Relaxed point defects in YbHf6O10N2 (P1)

Each is one defect in a periodic cell, named by the atoms that it adds and removes. Nearby atoms may have rearranged, and its site needn't be the most stable one. Unless it was free, the lattice is the bulk crystal's, which may come from another functional.

One N vacancy (Hf36N11O60Yb6, net moment 0.3 μB), relaxed in r2SCAN:
113
Lattice="-6.2243 -7.3535 6.0661 -6.2602 7.3717 -6.0812 -9.3327 -25.7367 6.1057" pbc="T T T"
Hf -8.135 1.703 -4.045
O -5.162 4.371 -3.609
N -8.101 -0.413 -3.453
O -9.484 1.593 -2.476
Yb -10.486 -3.752 -2.381
Yb -5.31 2.401 -2.351
O -10.563 -6.292 -1.913
Hf -9.553 -0.476 -1.941
O -5.393 -0.19 -1.909
O -9.116 -2.323 -1.096
Hf -12.564 -9.705 -0.766
Hf -7.344 -3.596 -0.822
O -7.066 -5.707 -0.739
O -12.343 -11.817 -0.554
O -1.94 0.404 -0.607
O -8.25 0.432 -0.488
O -10.279 -10.169 -0.213
O -5.05 -4.065 -0.193
O -11.331 -4.039 -0.233
Hf -11.413 -6.103 0.001
Hf -15.523 -18.306 0.065
O -11.78 -8.108 0.333
O -12.874 -1.952 0.326
O -6.565 -2 0.274
O -14.694 -12.682 0.549
O -10.51 -0.595 0.49
O -9.479 -6.577 0.637
Hf -14.462 -14.851 0.852
Hf -9.105 -8.695 0.894
Hf -10.113 -2.619 0.857
Hf -3.895 -2.595 0.902
N -13.632 -9.916 1.042
N -7.393 -9.917 1.02
N -8.397 -3.825 0.99
N -2.184 -3.822 1.05
Hf -12.273 -17.778 1.804
O -16.497 -18.292 1.907
O -11.257 -12.211 1.898
Hf -13.292 -11.811 1.891
O -12.313 -6.06 1.889
O -6.102 -6.074 1.859
Hf -7.084 -11.754 2.003
Hf -8.129 -5.638 2.005
Hf -11.331 -14.649 2.282
Hf -12.438 -8.507 2.345
Hf -6.206 -8.501 2.314
Hf -16.6 -20.777 2.363
N -13.295 -13.997 2.419
N -12.224 -19.983 2.508
O -15.591 -15.247 2.505
O -9.263 -15.22 2.507
O -10.345 -9.113 2.494
O -4.123 -9.09 2.513
N -7.024 -13.869 2.581
N -8.096 -7.766 2.571
O -11.641 -16.383 3.444
O -13.608 -17.985 3.525
O -17.847 -16.4 3.514
O -14.632 -11.906 3.497
O -12.612 -10.303 3.472
O -6.388 -10.274 3.502
O -16.792 -22.559 3.554
O -8.401 -11.863 3.618
O -9.465 -5.745 3.607
Yb -15.671 -17.234 3.701
Yb -9.464 -17.213 3.701
Yb -10.479 -11.114 3.717
Yb -5.294 -4.997 3.68
Hf -13.603 -20.063 4.009
Hf -14.652 -13.979 4.005
Hf -8.422 -13.969 4.093
Hf -9.487 -7.848 4.097
O -5.405 -7.514 4.148
O -15.751 -19.777 4.16
O -9.543 -19.806 4.165
O -10.523 -13.663 4.172
O -13.284 -21.841 5.042
O -14.342 -15.752 5.009
O -8.088 -15.763 5.048
O -9.148 -9.647 5.035
O -19.56 -21.911 5.103
Hf -12.565 -17.062 5.237
Hf -11.477 -23.216 5.309
Hf -7.329 -10.934 5.309
Hf -17.821 -23.196 5.403
O -12.311 -19.158 5.414
O -7.084 -13.056 5.447
O -9.384 -23.63 5.786
O -15.356 -23.669 5.898
O -10.249 -17.517 5.855
Hf -15.555 -25.695 6.129
Hf -16.578 -19.58 6.071
Hf -10.381 -19.568 6.063
Hf -11.385 -13.477 6.054
O -17.014 -21.573 6.35
O -10.69 -21.587 6.442
O -11.776 -15.477 6.372
O -13.621 -26.213 6.737
O -9.459 -13.96 6.727
O -14.69 -20.061 6.75
Hf -14.242 -22.184 6.958
Hf -9.077 -16.063 6.994
N -12.545 -23.402 7.13
O -11.273 -19.506 7.942
O -16.396 -25.739 7.993
Hf -12.261 -25.273 8.079
Hf -16.565 -28.072 8.385
Hf -11.39 -21.999 8.423
O -14.476 -28.72 8.609
N -12.22 -27.385 8.699
O -16.789 -29.873 9.572
O -13.606 -25.374 9.707
Hf -13.648 -27.464 10.208
